Relaxed structures from a DFT study of AlCl3 adsorbed on bare TiN(100)

They can include metastable forms and reference structures, such as a clean host or a free molecule. Learned potentials proposed many of the starting structures, and made any amorphous part.

A slab (AlCl3N52Ti52), relaxed in r2SCAN+rVV10 with the first 52 atoms held:
108
Lattice="10.77 0 0 0 10.77 0 0 0 27" pbc="T T F"
N 0 0 5
Ti 2.071 0.414 5
N 4.142 0.828 5
Ti 6.213 1.243 5
N 8.285 1.657 5
Ti 10.356 2.071 5
N 1.657 2.485 5
Ti 3.728 2.9 5
N 5.799 3.314 5
Ti 7.87 3.728 5
N 9.941 4.142 5
Ti 1.243 4.557 5
N 3.314 4.971 5
Ti 5.385 5.385 5
N 7.456 5.799 5
Ti 9.527 6.213 5
N 0.828 6.628 5
Ti 2.9 7.042 5
N 4.971 7.456 5
Ti 7.042 7.87 5
N 9.113 8.285 5
Ti 0.414 8.699 5
N 2.485 9.113 5
Ti 4.557 9.527 5
N 6.628 9.941 5
Ti 8.699 10.356 5
Ti 0 0 7.112
N 2.071 0.414 7.112
Ti 4.142 0.828 7.112
N 6.213 1.243 7.112
Ti 8.285 1.657 7.112
N 10.356 2.071 7.112
Ti 1.657 2.485 7.112
N 3.728 2.9 7.112
Ti 5.799 3.314 7.112
N 7.87 3.728 7.112
Ti 9.941 4.142 7.112
N 1.243 4.557 7.112
Ti 3.314 4.971 7.112
N 5.385 5.385 7.112
Ti 7.456 5.799 7.112
N 9.527 6.213 7.112
Ti 0.828 6.628 7.112
N 2.9 7.042 7.112
Ti 4.971 7.456 7.112
N 7.042 7.87 7.112
Ti 9.113 8.285 7.112
N 0.414 8.699 7.112
Ti 2.485 9.113 7.112
N 4.557 9.527 7.112
Ti 6.628 9.941 7.112
N 8.699 10.356 7.112
Ti 2.06 0.406 9.218
N 4.141 0.828 9.232
Ti 6.218 1.251 9.211
N 8.289 1.654 9.239
Ti 10.358 2.054 9.228
N 1.657 2.489 9.236
Ti 3.736 2.899 9.212
N 5.802 3.313 9.232
Ti 7.866 3.73 9.212
N 9.942 4.142 9.24
Ti 1.242 4.573 9.228
N 3.314 4.972 9.233
Ti 5.383 5.376 9.211
N 7.46 5.799 9.234
Ti 9.539 6.234 9.234
Ti 2.88 7.041 9.216
N 4.971 7.456 9.232
Ti 7.061 7.871 9.22
N 9.112 8.287 9.236
N 2.479 9.11 9.241
Ti 4.549 9.53 9.217
N 6.628 9.943 9.235
Ti 8.718 10.345 9.235
N 0.824 6.631 9.252
Ti 0.398 8.696 9.315
N 0.003 10.767 9.252
Ti 4.139 0.841 11.22
Ti 8.275 1.654 11.229
Ti 1.669 2.51 11.225
Ti 5.802 3.311 11.227
Ti 9.933 4.125 11.229
Ti 3.334 4.972 11.223
Ti 7.454 5.778 11.223
Ti 4.986 7.449 11.217
Ti 2.566 9.12 11.23
Ti 6.602 9.956 11.224
Ti 0.012 0.096 11.289
N 2.092 0.425 11.336
Ti 0.857 6.54 11.288
N 2.919 7.039 11.334
N 7.01 7.861 11.346
Ti 8.993 8.27 11.281
N 6.212 1.249 11.372
N 10.355 2.085 11.383
N 3.738 2.901 11.372
N 7.865 3.726 11.373
N 1.254 4.546 11.382
N 5.387 5.378 11.372
N 9.52 6.196 11.356
N 4.556 9.531 11.381
N 8.683 10.37 11.355
N 0.41 8.7 11.554
Al 0.157 8.654 13.396
Cl 8.861 8.237 13.921
Cl 1.27 6.961 14.114
Cl 0.517 10.654 14.1

A slab (AlCl3N52Ti52), relaxed in rev-vdW-DF2 with the first 52 atoms held:
108
Lattice="10.7851 0 0 0 10.7851 0 0 0 27.0378" pbc="T T F"
N 0 0 5.007
Ti 2.074 0.415 5.007
N 4.148 0.829 5.007
Ti 6.222 1.245 5.007
N 8.297 1.659 5.007
Ti 10.37 2.074 5.007
N 1.659 2.489 5.007
Ti 3.733 2.904 5.007
N 5.807 3.319 5.007
Ti 7.881 3.733 5.007
N 9.955 4.148 5.007
Ti 1.245 4.563 5.007
N 3.319 4.978 5.007
Ti 5.393 5.393 5.007
N 7.466 5.807 5.007
Ti 9.54 6.222 5.007
N 0.829 6.637 5.007
Ti 2.904 7.052 5.007
N 4.978 7.466 5.007
Ti 7.052 7.881 5.007
N 9.126 8.297 5.007
Ti 0.415 8.711 5.007
N 2.489 9.126 5.007
Ti 4.563 9.54 5.007
N 6.637 9.955 5.007
Ti 8.711 10.37 5.007
Ti 0 0 7.122
N 2.074 0.415 7.122
Ti 4.148 0.829 7.122
N 6.222 1.245 7.122
Ti 8.297 1.659 7.122
N 10.37 2.074 7.122
Ti 1.659 2.489 7.122
N 3.733 2.904 7.122
Ti 5.807 3.319 7.122
N 7.881 3.733 7.122
Ti 9.955 4.148 7.122
N 1.245 4.563 7.122
Ti 3.319 4.978 7.122
N 5.393 5.393 7.122
Ti 7.466 5.807 7.122
N 9.54 6.222 7.122
Ti 0.829 6.637 7.122
N 2.904 7.052 7.122
Ti 4.978 7.466 7.122
N 7.052 7.881 7.122
Ti 9.126 8.297 7.122
N 0.415 8.711 7.122
Ti 2.489 9.126 7.122
N 4.563 9.54 7.122
Ti 6.637 9.955 7.122
N 8.711 10.37 7.122
Ti 2.075 0.396 9.227
N 4.147 0.83 9.246
Ti 6.222 1.252 9.221
N 8.296 1.658 9.246
Ti 10.368 2.068 9.225
N 1.66 2.489 9.246
Ti 3.741 2.902 9.22
N 5.808 3.321 9.246
Ti 7.874 3.737 9.221
N 9.954 4.149 9.248
Ti 1.243 4.581 9.228
N 3.319 4.981 9.248
Ti 5.391 5.389 9.222
Ti 9.552 6.241 9.245
N 0.828 6.635 9.246
Ti 2.884 7.063 9.244
Ti 7.068 7.883 9.236
Ti 4.548 9.54 9.236
N 6.633 9.956 9.248
Ti 8.719 10.36 9.228
N 7.469 5.811 9.252
N 4.978 7.467 9.253
N 9.129 8.299 9.263
Ti 0.418 8.694 9.32
N 2.486 9.122 9.262
N 0.003 10.78 9.253
Ti 10.777 0.077 11.244
Ti 4.147 0.85 11.237
Ti 8.284 1.657 11.235
Ti 1.666 2.502 11.231
Ti 5.81 3.321 11.241
Ti 9.941 4.124 11.238
Ti 3.339 4.975 11.238
Ti 7.469 5.798 11.243
Ti 4.993 7.458 11.244
Ti 6.614 9.967 11.239
Ti 0.845 6.52 11.293
Ti 9.033 8.307 11.3
Ti 2.575 9.155 11.301
N 2.076 0.433 11.351
N 6.221 1.253 11.386
N 10.367 2.074 11.394
N 3.739 2.905 11.387
N 7.875 3.733 11.387
N 1.253 4.532 11.36
N 5.394 5.388 11.388
N 9.527 6.208 11.372
N 2.92 7.044 11.372
N 7.038 7.881 11.396
N 4.574 9.552 11.396
N 8.701 10.391 11.352
N 0.414 8.707 11.568
Al 0.465 8.451 13.422
Cl 0.877 6.371 13.941
Cl 9.241 8.82 14.128
Cl 2.188 9.555 14.123

A slab (AlCl3N52Ti52), relaxed in vdW-DF2 with the first 52 atoms held:
108
Lattice="11.0371 0 0 0 11.0371 0 0 0 27.6696" pbc="T T F"
N 0 0 5.124
Ti 2.122 0.424 5.124
N 4.245 0.849 5.124
Ti 6.367 1.274 5.124
N 8.491 1.698 5.124
Ti 10.613 2.122 5.124
N 1.698 2.547 5.124
Ti 3.821 2.972 5.124
N 5.943 3.396 5.124
Ti 8.065 3.821 5.124
N 10.188 4.245 5.124
Ti 1.274 4.67 5.124
N 3.396 5.094 5.124
Ti 5.519 5.519 5.124
N 7.641 5.943 5.124
Ti 9.763 6.367 5.124
N 0.849 6.792 5.124
Ti 2.972 7.217 5.124
N 5.094 7.641 5.124
Ti 7.217 8.065 5.124
N 9.339 8.491 5.124
Ti 0.424 8.915 5.124
N 2.547 9.339 5.124
Ti 4.67 9.763 5.124
N 6.792 10.188 5.124
Ti 8.915 10.613 5.124
Ti 0 0 7.288
N 2.122 0.424 7.288
Ti 4.245 0.849 7.288
N 6.367 1.274 7.288
Ti 8.491 1.698 7.288
N 10.613 2.122 7.288
Ti 1.698 2.547 7.288
N 3.821 2.972 7.288
Ti 5.943 3.396 7.288
N 8.065 3.821 7.288
Ti 10.188 4.245 7.288
N 1.274 4.67 7.288
Ti 3.396 5.094 7.288
N 5.519 5.519 7.288
Ti 7.641 5.943 7.288
N 9.763 6.367 7.288
Ti 0.849 6.792 7.288
N 2.972 7.217 7.288
Ti 5.094 7.641 7.288
N 7.217 8.065 7.288
Ti 9.339 8.491 7.288
N 0.424 8.915 7.288
Ti 2.547 9.339 7.288
N 4.67 9.763 7.288
Ti 6.792 10.188 7.288
N 8.915 10.613 7.288
Ti 2.123 0.4 9.448
Ti 6.367 1.282 9.434
Ti 10.61 2.114 9.441
Ti 3.83 2.971 9.433
Ti 8.057 3.824 9.434
Ti 1.272 4.693 9.447
Ti 5.517 5.514 9.435
Ti 8.925 10.598 9.449
N 4.244 0.85 9.471
N 8.49 1.696 9.471
N 1.698 2.549 9.471
N 5.944 3.399 9.471
N 10.186 4.244 9.474
N 3.397 5.098 9.473
N 7.645 5.947 9.478
Ti 9.779 6.391 9.47
N 0.847 6.791 9.478
Ti 2.945 7.231 9.47
N 5.095 7.641 9.48
Ti 7.236 8.068 9.454
N 9.343 8.493 9.492
Ti 0.428 8.895 9.549
N 2.543 9.335 9.492
Ti 4.651 9.762 9.454
N 6.787 10.188 9.474
N 0.004 11.031 9.482
Ti 11.033 0.096 11.514
Ti 4.242 0.881 11.504
Ti 8.47 1.688 11.503
Ti 1.71 2.57 11.498
Ti 5.949 3.399 11.51
Ti 10.164 4.205 11.505
Ti 3.429 5.092 11.505
Ti 7.649 5.927 11.511
Ti 5.12 7.625 11.511
Ti 6.754 10.205 11.506
N 2.126 0.446 11.604
N 6.365 1.283 11.64
N 3.828 2.974 11.641
N 8.059 3.818 11.641
N 1.282 4.639 11.62
N 5.522 5.513 11.643
N 9.748 6.347 11.624
Ti 0.86 6.651 11.574
N 2.993 7.207 11.625
Ti 9.225 8.514 11.571
Ti 2.652 9.371 11.572
N 8.901 10.634 11.606
N 10.609 2.12 11.651
N 7.205 8.066 11.655
N 4.678 9.776 11.653
N 0.422 8.913 11.891
Al 0.471 8.689 13.759
Cl 0.879 6.58 14.284
Cl 9.507 9.096 14.521
Cl 2.19 9.805 14.506
